Relaxed structures: amorphous SiO2/HfO2 with an oxide layer of 75% Be and 25% Tl

Each slab has the added oxide between SiO2 below and HfO2 above. Learned potentials melted, quenched and relaxed it. DFT then relaxed only its middle, for up to 12 steps.

A slab (Be6Hf24O103Si24Tl2), relaxed in r2SCAN:
159
Lattice="10.5 0 0 0 10.5 0 0 0 28" pbc="T T F"
O 4.413 2.258 5.246
O 3.94 5.146 5.296
O 2.058 3.404 5.435
O 4.41 7.723 5.55
O 5.436 10.142 5.637
O 2.868 0.084 5.706
O 1.858 6.798 5.705
Si 3.628 3.621 5.78
O 9.622 7.086 5.754
O 0.536 1.276 5.943
O 7.02 7.79 5.911
Si 4.308 0.776 5.994
Si 3.434 6.524 6.032
O 0.703 9.109 6.124
Si 5.616 8.594 6.201
O 10.113 3.799 6.275
Si 0.883 2.815 6.364
O 7.891 5.193 6.384
Si 0.564 7.515 6.382
Si 1.424 10.497 6.443
Si 8.194 6.815 6.505
Si 8.693 3.921 7.049
O 8.135 2.381 7.096
O 3.928 3.719 7.368
O 4.317 1.161 7.586
O 3.536 6.479 7.642
O 5.439 8.671 7.818
O 1.507 2.741 7.88
O 0.491 7.145 7.978
O 1.609 0.13 8.065
O 6.822 0.281 8.114
O 8.406 7.182 8.086
Si 4.563 2.6 8.323
Si 7.302 1.797 8.38
O 6.127 2.892 8.421
O 8.848 4.271 8.609
Si 1.221 1.483 8.867
Si 9.74 7.282 9.024
Si 6.03 9.64 8.968
O 10.166 0.999 9.066
Si 3.625 6.665 9.236
O 2.891 8.084 9.473
O 9.677 8.797 9.623
O 5.19 6.636 9.725
O 4.08 2.742 9.825
O 7.765 1.805 9.943
O 4.81 10.252 9.878
Si 8.71 4.766 10.138
O 7.026 9.035 10.098
Si 10.247 10.213 10.102
O 9.609 6.132 10.169
O 1.754 1.886 10.319
O 2.903 5.583 10.251
O 7.184 5.082 10.62
O 1.259 9.921 10.557
Si 2.148 8.597 10.816
Si 3.135 2.301 11.035
Si 5.968 6.088 11.048
O 9.254 3.538 11.103
O 9.583 0.575 11.323
Si 8.662 1.995 11.267
O 1.247 7.495 11.479
Si 4.453 10.196 11.474
Si 6.999 8.854 11.744
Si 3.222 5.126 11.794
O 3.348 9.068 11.812
O 3.829 1.131 11.891
O 6.607 7.278 11.928
O 2.86 3.56 11.976
O 4.84 5.34 11.971
O 5.777 9.812 12.293
O 8.272 9.271 12.572
Be 9.042 0.088 12.842
O 8.163 1.715 12.769
Be 1.482 7.135 12.913
O 2.34 5.769 13.036
O 10.288 0.091 13.811
Tl 7.754 3.838 13.995
O 1.047 8.069 14.038
Be 0.997 9.603 14.127
O 3.277 3.3 14.936
Hf 2.031 4.766 14.999
O 1.931 10.473 15.011
O 0.287 3.401 15.071
Hf 0.357 1.427 15.241
O 0.304 5.939 15.436
Be 0.611 7.436 15.37
Tl 6.598 10.015 15.386
Be 4.358 2.769 15.823
O 2.91 6.373 15.805
O 4.425 9.079 16.052
O 9.253 0.998 16.353
O 4.483 1.351 16.5
O 5.705 6.385 16.49
O 0.429 8.35 16.619
O 8.285 3.518 16.684
O 5.296 3.6 16.707
O 8.466 6.023 16.824
Hf 3.087 10.423 16.754
Hf 10.016 4.681 16.869
Hf 4.121 7.335 16.948
O 1.354 1.209 17
O 1.666 4.298 17.134
Hf 6.752 4.894 17.299
O 8.085 8.936 17.427
Hf 9.792 9.853 17.481
Be 2.837 4.785 18.034
O 2.762 8.791 17.964
Hf 5.085 2.237 18.379
Hf 8.394 2.192 18.351
O 10.197 3.297 18.428
Hf 8.516 7.267 18.416
Hf 1.606 2.492 18.503
Hf 1.293 7.55 18.46
O 10.301 6.041 18.613
O 3.021 6.2 18.583
O 6.731 0.946 18.672
O 3.373 3.515 18.694
O 3.24 0.939 18.758
O 6.767 3.463 18.792
O 9.973 0.782 18.89
O 6.89 6.17 18.888
O 10.2 8.611 19.032
O 1.466 2.031 20.494
O 4.967 2.029 20.492
O 8.468 2.029 20.492
O 1.466 7.282 20.502
O 4.966 7.28 20.497
O 8.471 7.278 20.5
O 1.469 4.756 20.694
O 4.967 4.755 20.693
O 8.47 4.753 20.692
O 1.469 10.004 20.691
O 4.969 10.003 20.689
O 8.473 10.002 20.692
Hf 3.219 0.618 20.977
Hf 6.721 0.617 20.976
Hf 10.22 0.618 20.979
Hf 3.218 5.87 20.985
Hf 6.72 5.867 20.983
Hf 10.219 5.87 20.986
Hf 1.468 3.282 22.08
Hf 4.968 3.28 22.078
Hf 8.469 3.28 22.078
Hf 1.469 8.534 22.084
Hf 4.969 8.533 22.081
Hf 8.471 8.532 22.083
O 3.221 1.987 22.448
O 6.719 1.988 22.446
O 10.216 1.986 22.451
O 3.217 4.428 22.508
O 6.719 4.428 22.506
O 10.219 4.427 22.508
O 3.224 7.238 22.457
O 6.716 7.239 22.451
O 10.217 7.237 22.46
O 3.218 9.68 22.504
O 6.721 9.68 22.503
O 10.221 9.679 22.507

A slab (Be6Hf24O103Si24Tl2), relaxed in r2SCAN:
159
Lattice="10.5 0 0 0 10.5 0 0 0 28" pbc="T T F"
O 3.448 8.718 5.2
O 6.03 9.548 5.33
O 0.634 7.739 5.355
O 8.596 8.468 5.688
O 4.009 0.845 5.796
Si 2.166 7.961 5.926
Si 4.506 9.771 5.911
O 7.993 0.663 5.961
O 9.42 3.087 6.08
Si 7.485 9.611 6.103
O 9.349 5.873 6.171
O 2.666 6.396 6.152
Si 9.773 7.464 6.244
O 10.472 0.589 6.346
O 3.148 3.468 6.264
Si 9.185 1.55 6.639
Si 3.411 1.947 6.859
Si 9.834 4.478 6.885
Si 2.521 4.906 6.86
O 0.948 4.583 7.034
O 1.863 9.152 7.04
Si 1.078 0.036 7.402
O 2.069 1.305 7.517
O 4.611 9.432 7.509
O 7.209 9.273 7.665
O 10.144 7.732 7.821
O 8.902 1.745 8.24
O 4.399 2.02 8.156
O 3.348 5.159 8.217
O 9.188 4.302 8.374
Si 5.838 8.989 8.463
O 0.243 10.16 8.741
O 5.655 7.423 8.852
Si 10.379 8.64 9.168
Si 9.284 2.94 9.285
Si 4.413 2.14 9.779
Si 3.416 4.981 9.809
O 5.566 9.851 9.785
O 5.946 2.406 10.014
O 1.15 8.014 9.974
O 0.193 2.71 10.077
O 3.571 3.442 10.236
O 1.905 5.354 10.208
Si 5.931 6.793 10.31
O 9.176 8.76 10.302
O 8.264 2.994 10.506
O 4.592 5.873 10.542
O 7.319 5.936 10.455
O 3.931 0.967 10.82
O 7.312 0.455 11.047
Si 7.07 2.07 11.101
O 9.9 5.566 11.114
O 6.282 8.048 11.291
Si 6.219 9.729 11.275
Si 0.974 5.356 11.503
Si 1.564 8.209 11.53
Si 8.422 5.971 11.634
O 1.581 1.244 11.723
Si 0.495 2.444 11.68
O 2.789 9.253 11.693
Si 2.917 0.39 11.942
Si 9.275 8.848 11.956
O 1.069 3.915 12.253
O 1.569 6.722 12.251
O 0.352 8.986 12.284
O 8.666 7.401 12.434
O 6.715 2.663 12.523
O 9.795 1.934 12.6
O 5.821 9.878 12.821
O 7.874 5.189 12.941
O 8.645 9.954 12.941
Be 7.505 3.69 13.231
O 3.334 0.572 13.494
Be 9.616 0.688 13.476
Hf 6.964 9.464 14.445
O 7.916 3.451 14.649
O 10.323 0.518 14.83
Hf 8.212 6.448 14.806
Si 3.79 0.433 15.04
Tl 4.114 4.197 15.032
O 6.324 7.438 14.95
Tl 0.973 8.214 14.963
O 8.76 8.25 14.976
O 7.226 0.795 15.078
O 9.871 5.121 15.233
Be 9.256 3.725 15.256
Be 7.426 2.241 15.371
O 4.979 9.867 15.411
O 4.497 1.784 15.605
O 2.518 0.064 16.009
O 9.754 2.832 16.427
Hf 0.516 0.951 16.546
O 2.367 5.585 16.501
O 1.767 2.694 16.703
O 7.642 6.187 16.724
O 7.011 2.519 16.831
Hf 5.84 0.823 16.943
Hf 0.618 4.544 16.948
O 6.943 9.461 16.858
Hf 5.934 7.564 16.989
O 0.768 9.362 17.224
O 0.031 6.468 17.397
O 4.036 8.109 17.572
O 5.074 5.82 17.672
O 9.436 0.797 17.938
O 4.668 3.369 17.879
Be 5.722 4.438 18.019
Be 0.392 7.949 17.955
O 4.183 0.612 18.095
Hf 2.689 9.634 18.076
Hf 8.419 2.667 18.239
Hf 3.124 6.195 18.186
Hf 3.026 2.473 18.288
O 9.639 4.328 18.446
Hf 8.73 6.201 18.411
Hf 8.323 9.654 18.369
O 1.698 0.864 18.739
O 1.97 4.385 18.745
O 9.522 8.108 18.725
O 7.013 0.826 18.777
O 7.066 4.342 18.78
O 1.814 7.772 18.783
O 7.003 7.771 18.758
O 2.97 2.603 20.42
O 8.22 2.593 20.421
O 2.973 6.091 20.414
O 8.222 6.095 20.418
O 2.972 9.594 20.419
O 8.223 9.589 20.42
O 0.443 2.597 20.611
O 5.695 2.592 20.613
O 0.446 6.095 20.608
O 5.697 6.092 20.611
O 0.448 9.598 20.613
O 5.697 9.591 20.611
Hf 1.561 0.848 20.903
Hf 6.812 0.842 20.904
Hf 1.564 4.346 20.901
Hf 6.812 4.344 20.903
Hf 1.564 7.844 20.898
Hf 6.815 7.842 20.904
Hf 4.227 2.594 22.002
Hf 9.477 2.594 22.004
Hf 4.228 6.092 21.999
Hf 9.48 6.093 22.001
Hf 4.228 9.591 22.001
Hf 9.478 9.592 22.002
O 0.125 0.845 22.429
O 2.934 0.85 22.373
O 5.374 0.841 22.426
O 8.184 0.843 22.374
O 0.128 4.344 22.426
O 2.935 4.35 22.376
O 5.377 4.343 22.427
O 8.187 4.346 22.374
O 0.128 7.843 22.423
O 2.936 7.843 22.37
O 5.377 7.842 22.427
O 8.187 7.844 22.377

A slab (Be6Hf24O103Si24Tl2), relaxed in r2SCAN:
159
Lattice="10.5 0 0 0 10.5 0 0 0 28" pbc="T T F"
O 6.463 9.793 5.298
O 0.962 0.732 5.351
O 8.982 10.395 5.359
O 8.366 7.775 5.536
O 3.79 0.089 5.579
O 9.45 2.54 5.599
O 7.145 3.904 5.679
O 9.337 5.275 5.909
Si 7.912 9.303 5.877
Si 9.97 1.032 5.959
O 4.889 5.607 5.982
O 4.597 8.189 6.026
Si 5.062 9.721 6.136
Si 2.286 0.317 6.215
O 4.737 3.018 6.222
Si 8.681 3.822 6.247
Si 5.747 4.28 6.413
Si 9.066 6.73 6.59
Si 4.341 6.861 6.887
O 0.046 7.358 6.921
O 1.889 9.407 6.927
O 2.49 1.681 7.089
O 2.732 6.909 7.232
Si 3.699 2.698 7.411
Si 1.471 7.931 7.484
O 7.829 9.237 7.511
O 9.979 0.842 7.575
O 5.452 10.163 7.675
O 8.748 3.639 7.866
O 8.011 6.479 7.85
O 3.157 4.156 7.952
O 6.177 4.528 7.964
O 5.326 6.929 8.196
O 4.516 2.015 8.63
O 0.675 4.201 8.591
Si 6.609 5.971 8.571
Si 6.807 9.943 8.565
Si 9.574 0.728 9.124
Si 9.738 3.644 9.145
O 1.272 8.057 9.101
Si 2.149 4.131 9.236
O 7.968 0.396 9.276
O 3.004 9.914 9.45
O 9.841 2.167 9.778
O 0.168 10.256 9.803
O 5.938 9.487 9.863
Si 1.522 9.392 9.996
O 2.514 2.747 10.064
O 6.826 6.057 10.138
Si 4.084 2.234 10.187
O 2.258 5.363 10.269
Si 4.4 9.811 10.334
O 9.209 4.494 10.4
O 4.393 0.837 10.982
O 4.876 3.42 10.952
O 4.157 8.562 11.323
O 1.702 9.225 11.611
Si 6.846 6.362 11.728
Si 1.97 5.418 11.87
Si 9.342 4.674 12.015
O 6.827 7.922 12.107
O 0.434 5.028 12.257
O 5.54 5.604 12.322
O 8.302 5.889 12.313
Si 2.905 8.378 12.349
Be 8.021 8.704 12.284
Si 4.677 4.224 12.368
O 2.312 6.886 12.406
O 9.216 9.461 12.523
O 3.066 4.452 12.575
O 8.822 3.492 12.996
O 5.173 3.344 13.582
O 10.415 1.154 13.846
O 3.478 8.848 13.763
Si 9.566 10.254 13.873
Tl 3.46 1.027 14.087
O 8.126 0.461 14.333
Be 4.882 8.681 14.462
Hf 8.797 2.512 14.711
Be 6.672 0.602 14.876
Be 5.795 3.428 14.93
O 5.509 10.095 14.909
Be 0.845 1.743 14.977
O 10.351 9.378 14.956
O 0.203 3.144 15.126
Tl 1.301 6.194 15.209
O 6.622 2.136 15.29
O 5.302 7.643 15.491
O 5.472 4.172 16.236
O 1.414 1.371 16.374
O 8.624 3.727 16.452
O 3.988 0.986 16.736
O 3.161 5.241 16.671
O 8.471 8.464 16.699
O 9.311 1.105 16.793
Hf 10.14 9.504 16.932
Hf 4.872 6.304 16.966
O 3.417 8.091 16.972
Hf 4.944 9.522 16.979
Hf 0.113 2.906 17.17
Hf 5.382 2.43 17.302
O 0.533 7.723 17.327
O 0.516 4.871 17.413
O 6.402 0.532 17.536
O 6.827 5.961 17.789
Be 0.214 6.311 18.095
O 5.937 8.289 18.086
Hf 2.58 1.067 18.236
Hf 8.068 4.494 18.242
O 1.244 9.996 18.306
Hf 8.082 1.117 18.412
Hf 7.792 7.8 18.355
O 6.859 2.888 18.54
Hf 2.438 4.742 18.458
Hf 2.234 8.192 18.519
O 1.566 2.803 18.567
O 4.056 2.792 18.745
O 9.231 6.249 18.789
O 8.97 9.778 18.819
O 3.828 9.884 18.809
O 9.354 2.804 18.858
O 4.069 6.179 18.869
O 1.443 6.372 19.101
O 2.825 1.058 20.512
O 8.078 1.064 20.498
O 2.825 4.547 20.519
O 8.078 4.56 20.498
O 2.828 8.046 20.512
O 8.08 8.057 20.496
O 0.103 1.06 20.708
O 5.348 1.06 20.696
O 0.103 4.558 20.711
O 5.35 4.558 20.702
O 0.106 8.06 20.703
O 5.352 8.056 20.692
Hf 4.23 2.808 20.998
Hf 9.487 2.81 20.99
Hf 4.233 6.306 20.997
Hf 9.489 6.31 20.986
Hf 4.235 9.806 20.989
Hf 9.49 9.81 20.987
Hf 1.57 1.056 22.099
Hf 6.819 1.06 22.081
Hf 1.568 4.555 22.103
Hf 6.822 4.56 22.083
Hf 1.57 8.055 22.097
Hf 6.821 8.059 22.078
O 8.109 9.81 22.448
O 0.418 2.807 22.527
O 2.861 2.8 22.476
O 5.67 2.809 22.517
O 8.109 2.813 22.455
O 0.418 6.31 22.523
O 2.861 6.304 22.471
O 5.67 6.313 22.517
O 8.11 6.314 22.45
O 0.419 9.807 22.524
O 2.862 9.801 22.46
O 5.67 9.81 22.511

A slab (Be6Hf24O103Si24Tl2), relaxed in r2SCAN:
159
Lattice="10.5 0 0 0 10.5 0 0 0 28" pbc="T T F"
O 3.967 4.629 5.167
O 3.258 1.998 5.402
O 1.226 3.705 5.458
O 4.621 7.228 5.5
Si 2.859 3.557 5.762
O 6.643 5.344 5.83
Si 5.016 5.669 5.914
O 9.648 1.973 6.23
O 9.304 4.615 6.21
O 6.356 9.007 6.164
O 3.869 9.921 6.219
O 8.404 7.239 6.268
Si 10.417 3.417 6.441
Si 4.815 8.59 6.434
O 8.76 9.915 6.391
Si 3.644 0.997 6.649
Si 8.084 5.656 6.595
Si 7.81 8.662 6.796
Si 8.967 0.831 7.179
O 5.014 1.647 7.238
O 2.965 3.715 7.373
O 4.716 5.544 7.492
O 7.546 1.38 7.737
O 2.458 1.23 7.791
O 0.539 3.223 7.959
O 4.599 8.04 7.963
O 2.336 6.853 8.147
O 8.011 5.58 8.223
Si 2.073 2.758 8.326
Si 6.07 1.26 8.385
Si 3.93 6.607 8.389
O 7.625 8.585 8.429
O 9.85 0.458 8.474
O 5.637 10.237 8.753
O 10.43 6.488 8.947
O 0.984 8.976 9.039
Si 1.221 7.4 9.18
Si 8.998 5.819 9.486
O 5.902 2.267 9.628
Si 6.716 9.305 9.591
Si 0.121 10.181 9.666
O 2.568 3.267 9.768
O 4.193 6.273 9.939
O 9.513 4.48 10.248
O 7.518 10.394 10.432
O 1.032 0.792 10.461
O 8.023 6.403 10.638
O 1.791 7.154 10.682
O 6.209 8.188 10.684
O 9.843 9.306 10.811
Si 5.987 2.578 11.208
Si 3.232 6.61 11.188
Si 3.008 3.622 11.273
O 7.283 3.554 11.423
O 9.706 2.303 11.471
Si 8.889 3.696 11.515
O 4.537 3.23 11.598
Si 7.036 7.177 11.693
Be 7.313 0.409 11.82
Si 0.695 1.719 11.765
O 2.9 5.152 11.844
O 1.881 2.801 12.094
O 3.828 7.732 12.139
O 6.182 1.339 12.205
Si 9.278 9.123 12.299
O 8.206 7.96 12.53
O 8.493 0 12.768
O 6.152 6.378 12.793
O 9.276 4.397 12.951
O 0.639 0.95 13.147
Tl 0.546 6.364 13.183
O 10.422 8.975 13.435
Si 4.12 8.46 13.567
O 5.549 9.197 13.724
O 2.849 9.42 13.861
Tl 3.785 1.261 14.012
Be 5.354 6.141 14.115
Be 1.331 9.1 14.324
Hf 9.653 0.493 14.381
Si 9.301 3.942 14.543
O 9.113 2.342 14.586
O 4.117 7.132 14.599
Be 6.34 9.869 14.885
O 0.263 4.474 15.14
O 8.118 4.66 15.322
O 5.449 5.023 15.281
O 1.5 7.829 15.372
O 7.944 9.968 15.381
O 0.71 10.259 15.453
Be 6.762 4.244 15.696
Be 2.888 7.124 15.693
O 5.355 0.01 15.913
O 2.829 5.679 16.659
O 2.891 3.032 16.93
O 6.226 3.277 16.863
Hf 1.089 4.1 16.901
O 10.156 2.783 17.038
Hf 4.465 4.385 16.955
O 3.201 8.141 17.026
Hf 1.158 9.14 16.996
O 9.806 8.002 17.05
O 6.434 8.458 17.274
Hf 8.321 9.446 17.269
Hf 4.615 9.646 17.448
O 2.629 0.06 17.664
O 10.166 10.387 17.918
O 7.799 0.727 18.072
O 0.821 5.527 18.304
O 4.841 5.804 18.32
O 8.054 5.864 18.33
Hf 6.447 2.123 18.517
Hf 9.729 1.736 18.575
Hf 3.027 1.778 18.594
Hf 9.772 6.789 18.62
Hf 2.952 6.875 18.553
O 4.909 0.704 18.659
Hf 6.492 7.011 18.651
O 4.585 3.182 18.983
O 1.274 8.084 18.975
O 1.212 2.664 19.062
O 4.582 8.213 19.135
O 8.195 8.316 19.136
O 8.165 2.999 19.152
O 2.924 1.807 20.726
O 6.421 1.809 20.724
O 9.919 1.807 20.721
O 2.924 7.057 20.724
O 6.417 7.058 20.726
O 9.922 7.056 20.721
O 2.925 4.334 20.917
O 6.418 4.335 20.918
O 9.923 4.332 20.916
O 2.924 9.584 20.917
O 6.42 9.586 20.916
O 9.922 9.584 20.916
Hf 1.174 3.218 21.204
Hf 4.671 3.217 21.208
Hf 8.171 3.218 21.206
Hf 1.172 8.47 21.203
Hf 4.672 8.467 21.207
Hf 8.171 8.469 21.205
Hf 2.924 0.553 22.308
Hf 6.423 0.554 22.308
Hf 9.923 0.556 22.306
Hf 2.924 5.804 22.308
Hf 6.421 5.803 22.31
Hf 9.923 5.804 22.305
O 1.168 1.849 22.678
O 4.676 1.848 22.684
O 8.174 1.848 22.681
O 1.175 4.656 22.731
O 4.67 4.654 22.739
O 8.171 4.654 22.732
O 1.169 7.098 22.675
O 4.672 7.097 22.682
O 8.174 7.095 22.676
O 1.175 9.908 22.73
O 4.673 9.905 22.735
O 8.171 9.906 22.732

A slab (Be6Hf24O103Si24Tl2), relaxed in r2SCAN:
159
Lattice="10.5 0 0 0 10.5 0 0 0 28" pbc="T T F"
O 2.502 4.258 5.116
O 5.231 5.897 5.338
O 10.445 3.09 5.534
Si 3.899 4.96 5.765
O 7.493 2.953 5.96
O 7.966 6.501 5.995
Si 1.437 3.488 6.129
O 4.702 3.563 6.093
Si 9.06 3.06 6.475
Si 6.396 6.218 6.482
O 0.376 6.528 6.507
O 3.147 6.063 6.738
O 2.119 2.193 6.793
Si 6.14 3.351 6.842
Si 9.309 6.097 6.878
O 9.16 4.525 7.119
O 5.918 7.503 7.338
O 6.425 4.864 7.419
Si 1.668 5.991 7.428
O 9.197 1.808 7.508
O 1.319 4.409 7.489
O 5.834 2.175 7.912
O 5.696 10.062 8.076
O 3.481 0.656 8.158
Si 2.323 1.757 8.345
O 9.209 6.753 8.326
Si 6.169 8.598 8.497
Si 5.029 0.92 8.576
O 7.749 8.847 8.689
O 0.892 1.212 8.867
O 1.892 6.64 8.908
Si 9.854 1.72 8.99
O 3.07 2.88 9.329
Si 8.793 7.848 9.432
O 9.805 3.186 9.65
O 10.309 8.226 9.89
O 5.57 8.217 9.954
O 9.247 0.655 10.082
Si 0.826 6.949 10.147
O 4.987 1.267 10.153
O 10.386 5.645 10.295
Si 4.272 2.726 10.43
O 5.481 3.786 10.448
Si 9.577 4.345 10.748
O 7.942 7.377 10.737
O 7.971 4.532 10.902
Si 6.392 7.583 11.225
Si 6.454 4.619 11.448
O 5.814 6.095 11.439
O 1.56 7.278 11.538
Si 9.768 0.182 11.604
O 0.741 10.092 11.736
O 3.675 2.714 11.895
Tl 6.506 0.473 12.232
O 10.264 4.002 12.172
O 8.705 9.671 12.287
O 9.506 1.549 12.527
Be 1.092 8.789 12.462
O 6.132 8.44 12.569
Be 2.349 6.999 12.856
O 1.445 2.034 12.975
O 6.413 4.144 13.016
Si 3.018 1.935 13.12
Si 10.492 2.692 13.081
O 2.609 8.501 13.225
O 3.582 0.428 13.257
Be 9.128 9.006 13.618
O 0.022 8.314 13.661
O 2.178 6.048 14.045
O 7.471 6.468 13.95
Si 3.21 9.637 14.218
Si 6.612 5.144 14.324
O 3.463 2.812 14.408
O 10.284 3.135 14.619
Hf 6.468 8.023 14.602
O 5.184 5.851 14.791
O 4.596 9.062 14.916
O 8.165 9.133 14.907
Tl 7.312 1.764 15.008
Hf 0.74 7.316 15.235
O 1.983 10.012 15.184
O 7.397 4.353 15.466
O 10.171 5.681 15.474
Hf 3.337 5.398 15.665
Si 0.133 4.168 15.828
O 4.823 0.978 15.86
Si 3.849 2.243 15.885
Be 1.464 0.439 16.29
O 1.692 4.283 16.315
O 2.485 7.139 16.308
O 4.362 3.646 16.498
O 10.433 0.584 16.727
O 2.516 1.666 16.687
O 6.252 7.92 16.665
O 10.168 8.152 16.79
Hf 4.966 9.71 17.034
O 9.8 3.521 17.074
Hf 8.879 9.764 17.095
O 6.752 2.553 17.194
O 6.957 10.374 17.192
Hf 7.798 4.243 17.476
O 3.136 9.311 17.537
O 3.453 5.427 17.868
Be 4.692 4.357 18.005
Be 1.928 4.658 18.032
O 6.065 5.258 18.03
O 8.48 5.992 18.292
O 1.101 5.932 18.375
Hf 2.863 7.518 18.398
Hf 10.326 1.922 18.517
Hf 6.668 7.117 18.513
O 4.89 0.566 18.636
Hf 10.136 7.145 18.624
O 8.769 0.609 18.673
Hf 6.836 1.381 18.693
Hf 3.103 1.631 18.745
O 8.35 8.478 18.835
O 1.56 3.338 18.925
O 4.906 8.126 18.941
O 1.357 0.779 18.974
O 8.323 3.112 19.116
O 4.615 3.204 19.077
O 1.225 8.405 19.127
O 3.092 2.024 20.698
O 6.594 2.026 20.697
O 10.094 2.024 20.698
O 3.093 7.274 20.701
O 6.597 7.276 20.7
O 10.095 7.274 20.7
O 3.098 4.551 20.894
O 6.599 4.553 20.892
O 10.1 4.551 20.895
O 3.097 9.8 20.894
O 6.598 9.801 20.891
O 10.098 9.8 20.894
Hf 1.348 3.436 21.184
Hf 4.849 3.437 21.182
Hf 8.348 3.438 21.182
Hf 1.347 8.687 21.186
Hf 4.848 8.688 21.183
Hf 8.348 8.688 21.184
Hf 3.099 0.773 22.282
Hf 6.599 0.774 22.28
Hf 10.098 0.773 22.282
Hf 3.1 6.021 22.284
Hf 6.6 6.022 22.283
Hf 10.1 6.022 22.284
O 1.345 2.066 22.657
O 4.846 2.067 22.653
O 8.345 2.067 22.653
O 1.351 4.874 22.709
O 4.851 4.876 22.708
O 8.349 4.876 22.708
O 1.345 7.316 22.659
O 4.846 7.317 22.656
O 8.348 7.317 22.657
O 1.349 10.125 22.708
O 4.85 10.126 22.707
O 8.348 10.126 22.708

A slab (Be6Hf24O103Si24Tl2), relaxed in r2SCAN:
159
Lattice="10.5 0 0 0 10.5 0 0 0 28" pbc="T T F"
O 4.016 4.548 5.398
O 1.372 5.433 5.517
O 9.2 5.596 5.47
O 5.059 8.904 5.479
O 6.581 5.103 5.604
O 3.246 7.139 5.577
O 7.426 7.683 5.643
O 7.062 10.428 5.716
O 5.934 2.507 5.762
O 8.515 2.015 5.865
O 2.529 9.743 5.856
O 0.161 3.307 6.038
Si 2.9 5.617 5.985
Si 5.436 4.038 6.069
Si 7.759 6.128 6.052
Si 3.629 8.592 6.149
Si 6.535 8.962 6.145
O 0.315 0.647 6.168
Si 0.003 4.905 6.191
Si 7.073 1.446 6.295
Si 9.963 1.967 6.567
Si 1.467 10.311 6.941
O 2.956 5.472 7.61
O 5.168 4.098 7.684
O 7.894 6.068 7.663
O 0.84 8.974 7.659
O 10.377 5.223 7.79
O 3.792 8.636 7.785
O 6.391 8.9 7.784
O 7.075 1.338 7.914
O 2.117 0.875 8.014
O 5.305 6.587 8.144
O 9.82 1.981 8.188
Si 4.356 5.309 8.409
O 4.625 1.343 8.493
Si 5.158 8.145 8.526
Si 9.157 5.873 8.643
O 9.657 7.389 9.011
Si 0.035 8.735 9.08
Si 3.205 1.064 9.206
Si 6.07 1.331 9.194
O 9.604 10.066 9.223
Si 9.77 1.133 9.56
O 3.896 5.182 9.937
O 8.728 5.175 10.007
O 5.039 8.22 10.104
O 3.372 10.233 10.135
O 6.031 0.038 10.227
O 3.096 2.288 10.263
O 6.266 2.555 10.279
O 8.498 1.541 10.433
O 0.943 8.684 10.412
O 0.511 1.468 10.561
Si 4.754 9.674 10.772
O 6.21 5.364 10.991
Si 7.776 5.255 11.318
Si 7.478 2.344 11.363
Si 4.626 5.226 11.371
Si 3.514 2.359 11.847
O 8.014 3.771 11.924
O 4.226 3.812 12.113
Si 0.904 8.737 12.06
Si 0.725 1.372 12.187
O 4.632 9.17 12.329
O 4.423 1.156 12.377
O 4.269 6.402 12.383
Be 3.673 7.803 12.436
O 8.232 6.251 12.467
O 0.965 10.324 12.548
O 2.031 2.31 12.579
O 2.208 7.995 12.598
O 10.042 8.106 12.613
O 7.299 1.561 12.745
Tl 0.278 4.624 12.809
O 10.036 2.041 13.057
Be 8.775 7.517 13.121
Be 5.024 10.466 13.148
Be 8.692 1.496 13.678
Tl 6.118 5.003 14.098
O 8.933 10.41 14.125
Be 6.472 1.536 14.199
Be 7.516 9.613 14.181
O 6.189 10.401 14.161
O 7.91 8.066 14.406
O 5.213 2.364 14.75
O 7.901 2.058 15.016
O 0.714 8.948 15.139
Si 10.069 10.062 15.23
O 0.097 0.868 16.118
O 6.154 6.588 16.414
O 9.898 6.683 16.405
Hf 7.982 7.677 16.429
Hf 4.585 2.739 16.487
O 2.708 3.846 16.498
O 2.982 6.577 16.458
O 9.163 9.404 16.477
O 6.362 3.99 16.597
Hf 1.277 7.704 16.634
O 2.971 9.052 16.649
O 9.852 3.612 16.732
O 6.363 9.041 16.71
Hf 7.906 2.684 16.849
O 3.063 1.395 16.974
Hf 1.186 2.52 17.02
Hf 4.623 7.853 17.013
O 5.948 1.531 17.362
Hf 9.827 5.267 18.02
O 8.304 1.138 18.087
Hf 2.86 5.203 18.065
Hf 6.32 5.295 18.125
O 8.075 6.385 18.097
Hf 2.705 10.348 18.124
O 1.114 6.318 18.223
Hf 6.563 10.354 18.177
Hf 9.852 10.401 18.152
O 1.025 9.033 18.352
O 1.013 1.125 18.486
O 4.556 3.916 18.504
O 4.582 6.522 18.482
O 1.168 3.832 18.586
O 8.049 3.94 18.602
O 4.613 9.393 18.577
O 8.18 9.127 18.678
O 2.852 5.046 20.238
O 6.354 5.047 20.238
O 9.852 5.046 20.237
O 2.85 10.298 20.25
O 6.353 10.297 20.248
O 9.85 10.298 20.253
O 2.852 2.517 20.437
O 6.349 2.518 20.438
O 9.85 2.519 20.439
O 2.852 7.772 20.442
O 6.35 7.771 20.441
O 9.851 7.771 20.443
Hf 1.101 3.632 20.719
Hf 4.601 3.631 20.721
Hf 8.1 3.633 20.72
Hf 1.101 8.886 20.735
Hf 4.602 8.884 20.732
Hf 8.101 8.885 20.733
Hf 2.851 1.048 21.832
Hf 6.351 1.046 21.831
Hf 9.849 1.05 21.833
Hf 2.851 6.293 21.824
Hf 6.35 6.294 21.824
Hf 9.85 6.292 21.824
O 1.101 2.194 22.249
O 1.101 4.998 22.194
O 4.602 4.997 22.195
O 8.104 4.999 22.194
O 4.605 10.25 22.206
O 1.102 10.252 22.209
O 8.099 10.251 22.209
O 4.599 2.192 22.252
O 8.099 2.194 22.25
O 1.101 7.438 22.253
O 4.599 7.438 22.254
O 8.099 7.438 22.253
